Relaxed surfaces of Li2O (Fm-3m)

Miller indices refer to the conventional cell with roughly a = 4.6 Å. A slab's termination, or an adsorbate's site, needn't be the most stable one. Unless it was free, the lattice is the bulk crystal's, which may come from another functional.

A (110) slab (24 Li and 12 O atoms), relaxed in r2SCAN:
36
Lattice="3.2333 0 0 0 9.1452 0 0 0 23.7599" pbc="T T F"
Li 1.617 3.477 7.062
O 0 4.573 7.149
Li 1.617 5.668 7.062
Li 0 1.302 8.663
O 1.617 2.301 8.673
Li 0 3.472 8.672
Li 0 5.673 8.672
O 1.617 6.845 8.673
Li 0 7.843 8.663
O 0 0 10.188
Li 1.617 1.136 10.238
Li 1.617 8.009 10.238
Li 1.617 3.432 10.282
O 0 4.573 10.307
Li 1.617 5.713 10.282
Li 0 1.148 11.88
O 1.617 2.254 11.88
Li 0 3.426 11.88
Li 0 5.719 11.88
O 1.617 6.891 11.88
Li 0 7.997 11.88
Li 1.617 1.136 13.522
Li 1.617 3.432 13.478
O 0 4.573 13.453
Li 1.617 5.713 13.478
Li 1.617 8.009 13.522
O 0 0 13.572
Li 0 1.302 15.096
O 1.617 2.301 15.087
Li 0 3.472 15.088
Li 0 5.673 15.088
O 1.617 6.845 15.087
Li 0 7.843 15.096
O 0 4.573 16.611
Li 1.617 3.477 16.698
Li 1.617 5.668 16.698

A (110) slab with NH3 added as an adsorbate (3 H, 48 Li, 1 N and 24 O atoms), relaxed in r2SCAN with the first 42 atoms held:
76
Lattice="6.4666 0 0 0 9.1452 0 0 0 23.7599" pbc="T T F"
Li 1.617 3.477 5.812
Li 4.85 3.477 5.812
Li 1.617 5.668 5.812
Li 4.85 5.668 5.812
O 0 4.573 5.899
O 3.233 4.573 5.899
Li 0 1.302 7.413
Li 3.233 1.302 7.413
O 1.617 2.301 7.423
O 4.85 2.301 7.423
Li 0 3.472 7.422
Li 3.233 3.472 7.422
Li 0 5.673 7.422
Li 3.233 5.673 7.422
O 1.617 6.845 7.423
O 4.85 6.845 7.423
Li 0 7.843 7.413
Li 3.233 7.843 7.413
O 0 0 8.938
O 3.233 0 8.938
Li 1.617 1.136 8.988
Li 4.85 1.136 8.988
Li 1.617 3.432 9.032
Li 4.85 3.432 9.032
Li 1.617 5.713 9.032
Li 4.85 5.713 9.032
Li 1.617 8.009 8.988
Li 4.85 8.009 8.988
O 0 4.573 9.057
O 3.233 4.573 9.057
Li 0 1.148 10.63
Li 3.233 1.148 10.63
O 1.617 2.254 10.63
O 4.85 2.254 10.63
Li 0 3.426 10.63
Li 3.233 3.426 10.63
Li 0 5.719 10.63
Li 3.233 5.719 10.63
O 1.617 6.891 10.63
O 4.85 6.891 10.63
Li 0 7.997 10.63
Li 3.233 7.997 10.63
Li 1.614 3.434 12.229
Li 4.846 3.43 12.233
O 3.235 4.572 12.209
O 6.458 4.572 12.208
Li 1.614 5.711 12.23
Li 4.845 5.716 12.233
O 0.009 0 12.289
O 3.232 0.001 12.323
Li 1.596 1.142 12.251
Li 4.876 1.136 12.28
Li 1.595 8.002 12.252
Li 4.877 8.01 12.282
Li 3.201 1.306 13.799
O 1.619 2.315 13.826
Li 3.225 3.473 13.841
Li 6.464 3.453 13.835
Li 3.226 5.67 13.842
Li 6.462 5.69 13.835
O 1.619 6.827 13.825
Li 3.2 7.837 13.797
Li 0.055 1.223 13.918
O 4.837 2.288 13.87
O 4.836 6.857 13.869
Li 0.057 7.921 13.92
H 5.155 0.827 15.339
H 5.155 8.316 15.333
Li 1.611 3.473 15.44
Li 4.84 3.493 15.441
O 3.227 4.571 15.37
O 6.458 4.572 15.363
Li 1.61 5.668 15.44
Li 4.841 5.653 15.444
N 5.731 9.144 15.529
H 5.991 9.141 16.507

A (110) slab with NH3 added as an adsorbate (3 H, 48 Li, 1 N and 24 O atoms), relaxed in r2SCAN with the first 42 atoms held:
76
Lattice="6.4666 0 0 0 9.1452 0 0 0 23.7599" pbc="T T F"
Li 1.617 3.477 5.812
Li 4.85 3.477 5.812
Li 1.617 5.668 5.812
Li 4.85 5.668 5.812
O 0 4.573 5.899
O 3.233 4.573 5.899
Li 0 1.302 7.413
Li 3.233 1.302 7.413
O 1.617 2.301 7.423
O 4.85 2.301 7.423
Li 0 3.472 7.422
Li 3.233 3.472 7.422
Li 0 5.673 7.422
Li 3.233 5.673 7.422
O 1.617 6.845 7.423
O 4.85 6.845 7.423
Li 0 7.843 7.413
Li 3.233 7.843 7.413
O 0 0 8.938
O 3.233 0 8.938
Li 1.617 1.136 8.988
Li 4.85 1.136 8.988
Li 1.617 3.432 9.032
Li 4.85 3.432 9.032
Li 1.617 5.713 9.032
Li 4.85 5.713 9.032
Li 1.617 8.009 8.988
Li 4.85 8.009 8.988
O 0 4.573 9.057
O 3.233 4.573 9.057
Li 0 1.148 10.63
Li 3.233 1.148 10.63
O 1.617 2.254 10.63
O 4.85 2.254 10.63
Li 0 3.426 10.63
Li 3.233 3.426 10.63
Li 0 5.719 10.63
Li 3.233 5.719 10.63
O 1.617 6.891 10.63
O 4.85 6.891 10.63
Li 0 7.997 10.63
Li 3.233 7.997 10.63
Li 1.611 3.427 12.223
Li 4.862 3.433 12.243
O 0.001 4.574 12.214
O 3.233 4.574 12.2
Li 1.611 5.71 12.231
Li 4.849 5.714 12.225
O 0 0 12.321
Li 1.619 1.135 12.268
Li 4.852 1.139 12.268
Li 1.614 8.004 12.266
Li 4.848 8.01 12.27
O 3.233 9.144 12.32
Li 0.005 1.307 13.841
Li 3.24 1.302 13.839
O 1.626 2.299 13.826
O 4.854 2.305 13.838
Li 3.209 3.481 13.819
Li 3.234 5.674 13.826
Li 6.445 5.679 13.845
O 1.61 6.834 13.831
O 4.843 6.848 13.833
Li -0.001 7.846 13.843
Li 3.224 7.843 13.842
Li 0.042 3.483 13.878
O 3.234 4.572 15.349
Li 4.815 3.483 15.407
O 6.428 4.597 15.399
Li 1.615 5.615 15.412
Li 4.823 5.687 15.449
Li 1.72 3.323 15.555
H 0.398 3.72 17.027
N 0.982 3.006 17.506
H 0.369 2.329 17.943
H 1.498 3.462 18.248
